Relaxed structures: C2/m CuAl(11-2) on R-3m RbNdS2(10-14)

3 cells of CuAl(11-2) on 4 of RbNdS2(10-14), with [132] along [1-210]; the film is strained by −1.7% and −4.3% in the plane and +2.4% along its normal. The learned potential PET-MAD placed the film on the substrate, for up to three pairs of terminations. DFT then relaxed up to 6 Å on each side of the interface, with the rest of the substrate held and the rest of the film rigid, and the same atoms of each slab alone.

The interface (75 Al, 75 Cu, 24 Nd, 24 Rb and 48 S atoms), relaxed in r2SCAN+rVV10:
246
Lattice="8.3916 0 0 0 18.0893 0 0 0 44.8" pbc="T T F"
S 0.003 1.717 7.291
S 4.198 1.717 7.291
Rb 2.103 8.158 7.302
Rb 6.299 8.158 7.302
S 0.003 10.762 7.291
S 4.198 10.762 7.291
Rb 2.103 17.202 7.302
Rb 6.299 17.202 7.302
Nd 2.098 3.547 7.602
Nd 6.293 3.547 7.602
Nd 2.098 12.592 7.602
Nd 6.293 12.592 7.602
S 0.001 5.561 7.652
S 4.197 5.561 7.652
S 0.001 14.605 7.652
S 4.197 14.605 7.652
S 2.098 3.72 10.406
S 6.294 3.72 10.406
S 2.098 12.765 10.406
S 6.294 12.765 10.406
Nd 4.195 5.734 10.534
Nd 8.391 5.734 10.534
Nd 4.195 14.779 10.534
Nd 8.391 14.779 10.534
Rb 0.002 1.155 10.554
Rb 4.197 1.155 10.554
Rb 0.002 10.2 10.554
Rb 4.197 10.2 10.554
S 2.097 7.674 10.73
S 6.293 7.674 10.73
S 2.097 16.719 10.73
S 6.293 16.719 10.73
S 0 5.791 13.473
S 4.196 5.791 13.473
S 0 14.835 13.473
S 4.196 14.835 13.473
Rb 2.098 3.205 13.679
Rb 6.294 3.205 13.679
Nd 2.098 7.728 13.679
Nd 6.294 7.728 13.679
Rb 2.098 12.25 13.679
Rb 6.294 12.25 13.679
Nd 2.098 16.772 13.679
Nd 6.294 16.772 13.679
S 0 0.62 13.884
S 4.196 0.62 13.884
S 0 9.665 13.884
S 4.196 9.665 13.884
S 2.098 7.737 16.542
S 6.294 7.737 16.542
S 2.098 16.782 16.542
S 6.294 16.782 16.542
Nd 0 0.629 16.747
Nd 4.196 0.629 16.747
Rb 0 5.152 16.747
Rb 4.196 5.152 16.747
Nd 0 9.674 16.747
Nd 4.196 9.674 16.747
Rb 0 14.196 16.747
Rb 4.196 14.196 16.747
S 2.098 2.567 16.953
S 6.294 2.567 16.953
S 2.098 11.611 16.953
S 6.294 11.611 16.953
S 4.157 0.711 19.621
S 8.384 0.713 19.598
S 4.171 9.718 19.625
S 8.377 9.722 19.649
Rb 6.284 16.202 19.715
Nd 2.064 2.66 19.814
Nd 6.271 2.666 19.834
Nd 2.084 11.655 19.826
Nd 6.263 11.668 19.811
Rb 2.056 16.215 19.798
Rb 2.087 7.123 19.879
Rb 6.253 7.137 19.904
S 0.002 13.564 19.994
S 4.134 13.607 19.965
S 4.155 4.551 20.178
S 8.367 4.598 20.187
S 6.285 2.622 22.612
S 6.161 11.77 22.642
S 1.985 2.64 22.742
Rb 8.276 0.053 22.816
Nd 8.21 13.698 22.841
Nd 4.219 13.833 22.797
S 6.257 15.635 22.828
Rb 4.194 0.076 22.896
Rb 4.11 9.182 22.925
S 2.144 11.773 22.878
Rb 8.266 9.282 22.975
S 1.95 15.626 22.998
Nd 4.199 4.386 23.121
Nd 8.245 4.57 23.149
S 2.141 6.379 23.085
S 6.139 6.545 23.211
Al 1.789 2.683 25.125
Al 1.689 15.004 25.231
Al 2.414 12.247 25.271
Al 2.399 6.313 25.397
Al 5.973 6.914 25.543
Cu 0.014 6.883 25.64
Cu 0.236 0.943 25.734
Cu 0.197 13.11 25.68
Al 6.152 12.868 25.829
Cu 3.947 14.136 25.922
Al 2.493 0.31 26.019
Al 6.247 0.681 26.013
Cu 4.146 2.166 25.96
Cu 3.902 8.284 26.064
Al 1.452 8.684 26.12
Cu 7.438 2.908 26.16
Cu 7.411 8.945 26.347
Cu 7.461 15.049 26.272
Al 5.316 16.179 26.329
Al 5.465 4.234 26.367
Al 5.399 10.245 26.388
Al 0.438 4.801 26.61
Cu 2.888 4.196 26.682
Cu 2.876 10.36 26.847
Al 0.284 11.036 26.765
Al 0.388 16.964 26.839
Cu 2.905 16.184 26.936
Cu 4.255 6.161 27.207
Cu 4.296 12.191 27.353
Cu 4.37 0.089 27.452
Cu 5.613 8.086 27.94
Cu 5.651 2.092 28.011
Cu 5.605 14.154 27.963
Al 8.184 1.363 28.102
Al 8.126 7.325 28.069
Al 8.107 13.409 28.106
Al 3.172 2.106 28.306
Al 3.18 8.101 28.409
Al 3.171 14.122 28.369
Cu 1.132 3.405 28.545
Al 7.076 3.83 28.6
Cu 1.099 9.421 28.551
Cu 1.105 15.424 28.604
Al 7.034 15.872 28.647
Al 7.016 9.824 28.683
Cu 4.564 4.208 28.791
Al 2.48 5.481 28.879
Cu 4.553 10.221 28.87
Cu 4.58 16.247 28.927
Al 2.485 11.524 28.989
Al 2.477 17.538 28.975
Al 5.978 0.214 29.43
Al 5.929 6.212 29.386
Al 5.927 12.251 29.396
Cu 0.054 5.472 29.509
Cu 0.04 11.499 29.497
Cu 0.047 17.53 29.517
Cu 1.462 1.39 30.021
Cu 1.452 7.402 30.02
Cu 1.447 13.44 30.03
Al 5.289 2.589 30.549
Cu 2.815 3.337 30.519
Al 5.282 8.601 30.57
Cu 2.806 9.357 30.55
Al 5.285 14.625 30.576
Cu 2.807 15.385 30.56
Al 0.349 3.324 31.001
Al 0.349 9.353 31.001
Al 0.349 15.383 31.001
Cu 6.669 4.633 31.146
Cu 6.669 10.663 31.146
Cu 6.669 16.692 31.146
Al 4.202 5.033 31.306
Al 4.202 11.063 31.306
Al 4.202 17.093 31.306
Cu 1.733 5.435 31.467
Cu 1.733 11.465 31.467
Cu 1.733 17.494 31.467
Al 8.052 0.715 31.61
Al 8.052 6.745 31.61
Al 8.052 12.774 31.61
Cu 5.586 0.706 32.048
Al 3.097 1.451 32.017
Cu 5.586 6.736 32.048
Al 3.097 7.481 32.017
Cu 5.586 12.765 32.048
Al 3.097 13.511 32.017
Cu 6.959 2.654 32.572
Cu 6.959 8.684 32.572
Cu 6.959 14.713 32.572
Cu 8.347 4.606 33.095
Cu 8.347 10.636 33.095
Cu 8.347 16.666 33.095
Al 2.435 3.833 33.177
Al 2.435 9.863 33.177
Al 2.435 15.893 33.177
Al 5.888 4.581 33.586
Al 5.888 10.611 33.586
Al 5.888 16.64 33.586
Cu 3.797 5.898 33.7
Cu 3.797 11.928 33.7
Cu 3.797 17.958 33.7
Al 1.359 0.248 33.906
Al 1.359 6.278 33.906
Al 1.359 12.308 33.906
Cu 7.277 0.678 34.016
Cu 7.277 6.708 34.016
Cu 7.277 12.738 34.016
Al 5.197 1.996 34.178
Al 5.197 8.026 34.178
Al 5.197 14.056 34.178
Cu 2.736 1.977 34.635
Al 0.232 2.71 34.552
Cu 2.736 8.007 34.635
Al 0.232 8.739 34.552
Cu 2.736 14.036 34.635
Al 0.232 14.769 34.552
Cu 4.048 3.95 35.188
Cu 4.048 9.98 35.188
Cu 4.048 16.009 35.188
Cu 5.478 5.882 35.638
Cu 5.478 11.912 35.638
Cu 5.478 17.942 35.638
Al 7.96 5.101 35.677
Al 7.96 11.131 35.677
Al 7.96 17.16 35.677
Cu 0.939 1.128 36.26
Al 3.094 5.947 36.282
Cu 0.939 7.158 36.26
Al 3.094 11.976 36.282
Cu 0.939 13.188 36.26
Al 3.094 18.006 36.282
Cu 4.486 1.909 36.566
Cu 4.486 7.939 36.566
Cu 4.486 13.969 36.566
Al 6.915 1.339 36.709
Al 6.915 7.368 36.709
Al 6.915 13.398 36.709
Al 5.919 3.813 36.832
Al 5.919 9.843 36.832
Al 5.919 15.873 36.832
Al 2.368 3.137 36.893
Al 2.368 9.167 36.893
Al 2.368 15.196 36.893
Cu 8.296 3.19 37.074
Cu 8.296 9.22 37.074
Cu 8.296 15.25 37.074
Cu 1.2 5.141 37.513
Cu 1.2 11.171 37.513
Cu 1.2 17.201 37.513

The strained slab of C2/m CuAl(11-2) alone (75 Al and 75 Cu atoms), relaxed in r2SCAN+rVV10:
150
Lattice="8.3916 0 0 0 18.0893 0 0 0 25.6" pbc="T T F"
Cu 0.039 0.931 6.796
Cu 0.038 6.961 6.797
Cu 0.037 12.99 6.797
Al 1.44 2.804 7.048
Al 1.439 8.834 7.048
Al 1.439 14.864 7.048
Al 2.389 0.313 7.07
Al 6.021 0.872 7.073
Al 2.389 6.343 7.071
Al 6.021 6.903 7.073
Al 2.388 12.372 7.071
Al 6.02 12.934 7.072
Cu 3.917 2.244 7.259
Cu 3.917 8.274 7.259
Cu 3.915 14.303 7.259
Cu 7.36 2.957 7.533
Cu 7.361 8.987 7.534
Cu 7.361 15.018 7.534
Al 5.34 4.256 7.649
Al 5.341 10.286 7.649
Al 5.34 16.314 7.649
Al 0.206 4.98 8.051
Al 0.205 11.01 8.051
Al 0.207 17.04 8.052
Cu 2.869 4.26 8.19
Cu 2.87 10.289 8.19
Cu 2.869 16.319 8.19
Cu 4.264 0.171 8.668
Cu 4.264 6.201 8.668
Cu 4.264 12.231 8.668
Al 8.137 1.37 9.271
Cu 5.574 2.128 9.251
Al 8.137 7.399 9.271
Cu 5.574 8.158 9.251
Al 8.136 13.429 9.271
Cu 5.574 14.188 9.251
Al 3.103 2.118 9.623
Al 3.103 8.148 9.623
Al 3.103 14.177 9.623
Cu 1.057 3.429 9.821
Cu 1.057 9.459 9.82
Cu 1.057 15.489 9.821
Al 6.992 3.82 9.954
Al 6.992 9.849 9.955
Al 6.992 15.88 9.954
Cu 4.525 4.237 10.174
Cu 4.525 10.266 10.174
Cu 4.525 16.296 10.174
Al 2.425 5.538 10.255
Al 2.425 11.568 10.254
Al 2.425 17.598 10.255
Al 5.916 0.247 10.671
Al 5.916 6.277 10.671
Al 5.916 12.307 10.671
Cu 8.373 5.527 10.754
Cu 8.373 11.557 10.754
Cu 8.373 17.587 10.754
Cu 1.383 1.433 11.297
Cu 1.383 7.463 11.297
Cu 1.383 13.493 11.297
Cu 2.75 3.375 11.816
Cu 2.75 9.405 11.816
Cu 2.75 15.435 11.816
Al 5.23 2.614 11.851
Al 5.23 8.644 11.851
Al 5.23 14.674 11.851
Al 0.292 3.374 12.278
Al 0.292 9.404 12.278
Al 0.292 15.434 12.278
Cu 6.612 4.683 12.423
Cu 6.612 10.713 12.423
Cu 6.612 16.743 12.423
Al 4.145 5.083 12.583
Al 4.145 11.113 12.583
Al 4.145 17.143 12.583
Cu 1.676 5.485 12.743
Cu 1.676 11.515 12.743
Cu 1.676 17.545 12.743
Al 7.995 0.765 12.887
Al 7.995 6.795 12.887
Al 7.995 12.825 12.887
Cu 5.529 0.756 13.325
Al 3.04 1.501 13.294
Cu 5.529 6.786 13.325
Al 3.04 7.531 13.294
Cu 5.529 12.816 13.325
Al 3.04 13.561 13.294
Cu 6.902 2.704 13.848
Cu 6.902 8.734 13.848
Cu 6.902 14.764 13.848
Cu 8.29 4.656 14.372
Cu 8.29 10.686 14.372
Cu 8.29 16.716 14.372
Al 2.378 3.884 14.454
Al 2.378 9.914 14.454
Al 2.378 15.944 14.454
Al 5.831 4.631 14.863
Al 5.831 10.661 14.863
Al 5.831 16.691 14.863
Cu 3.74 5.949 14.977
Cu 3.74 11.979 14.977
Cu 3.74 18.008 14.977
Al 1.302 0.299 15.183
Al 1.302 6.328 15.183
Al 1.302 12.358 15.183
Cu 7.22 0.729 15.293
Cu 7.22 6.758 15.293
Cu 7.22 12.788 15.293
Al 5.14 2.046 15.455
Al 5.14 8.076 15.455
Al 5.14 14.106 15.455
Al 0.175 2.76 15.829
Al 0.175 8.79 15.829
Al 0.175 14.82 15.829
Cu 2.679 2.027 15.911
Cu 2.679 8.057 15.911
Cu 2.679 14.087 15.911
Cu 3.991 4 16.465
Cu 3.991 10.03 16.465
Cu 3.991 16.06 16.465
Cu 5.42 5.933 16.915
Cu 5.42 11.962 16.915
Cu 5.42 17.992 16.915
Al 7.903 5.151 16.954
Al 7.903 11.181 16.954
Al 7.903 17.211 16.954
Cu 0.882 1.179 17.537
Cu 0.882 7.208 17.537
Cu 0.882 13.238 17.537
Al 3.037 5.997 17.559
Al 3.037 12.027 17.559
Al 3.037 18.056 17.559
Cu 4.429 1.96 17.842
Cu 4.429 7.989 17.842
Cu 4.429 14.019 17.842
Al 6.858 1.389 17.986
Al 6.858 7.419 17.986
Al 6.858 13.449 17.986
Al 5.862 3.864 18.108
Al 5.862 9.893 18.108
Al 5.862 15.923 18.108
Al 2.311 3.187 18.17
Al 2.311 9.217 18.17
Al 2.311 15.247 18.17
Cu 8.239 3.241 18.352
Cu 8.239 9.271 18.352
Cu 8.239 15.3 18.352
Cu 1.143 5.191 18.79
Cu 1.143 11.221 18.79
Cu 1.143 17.251 18.79
